Relaxed crystal structures

Pb3(BO3)2 (P-1), relaxed in r2SCAN+rVV10:
{"group": "P-1", "cell": {"a": 6.575, "b": 7.073, "c": 6.894, "alpha": 84.62, "beta": 81.31, "gamma": 89.17}, "sites": [["Pb", "2i", 0.6042, 0.8757, 0.2464], ["Pb", "2i", 0.2447, 0.6136, 0.9505], ["Pb", "2i", 0.8978, 0.2469, 0.5285], ["B", "2i", 0.1441, 0.0655, 0.128], ["B", "2i", 0.3908, 0.3802, 0.3432], ["O", "2i", 0.2806, 0.9186, 0.0803], ["O", "2i", 0.1658, 0.2348, 1.0158], ["O", "2i", 0.9883, 0.0326, 0.2873], ["O", "2i", 0.531, 0.235, 0.3256], ["O", "2i", 0.4325, 0.5436, 0.2122], ["O", "2i", 0.2225, 0.3729, 0.4897]]}
